Relaxed crystal structures

Li2PtS2 (Immm), relaxed in r2SCAN+rVV10:
{"group": "Immm", "cell": {"a": 3.554, "b": 10.829, "c": 4.674}, "sites": [["Li", "4h", 0, 0.1842, 0.5], ["Pt", "2b", 0, 0.5, 0.5], ["S", "4g", 0, 0.1411, 0]]}

Na2PdSe2 (P21/c), relaxed in r2SCAN+rVV10:
{"group": "P2_1/c", "cell": {"a": 5.835, "b": 5.651, "c": 6.717, "beta": 112.59}, "sites": [["Na", "4e", 0.3388, 0.6348, 0.2469], ["Pd", "2a", 0, 0, 0], ["Se", "4e", 0.2106, 0.1773, 0.3723]]}

Cs2NiTe2 (Immm), relaxed in r2SCAN+rVV10:
{"group": "Immm", "cell": {"a": 3.883, "b": 8.308, "c": 11.205}, "sites": [["Cs", "4i", 0, 0, 0.3053], ["Ni", "2b", 0, 0.5, 0.5], ["Te", "4g", 0, 0.1983, 0]]}

Na2PtSe2 (Cmmm), relaxed in r2SCAN+rVV10:
{"group": "Cmmm", "cell": {"a": 4.806, "b": 13.241, "c": 3.632}, "sites": [["Na", "4i", 0, 0.3567, 0], ["Pt", "2a", 0, 0, 0], ["Se", "4j", 0, 0.1266, 0.5]]}
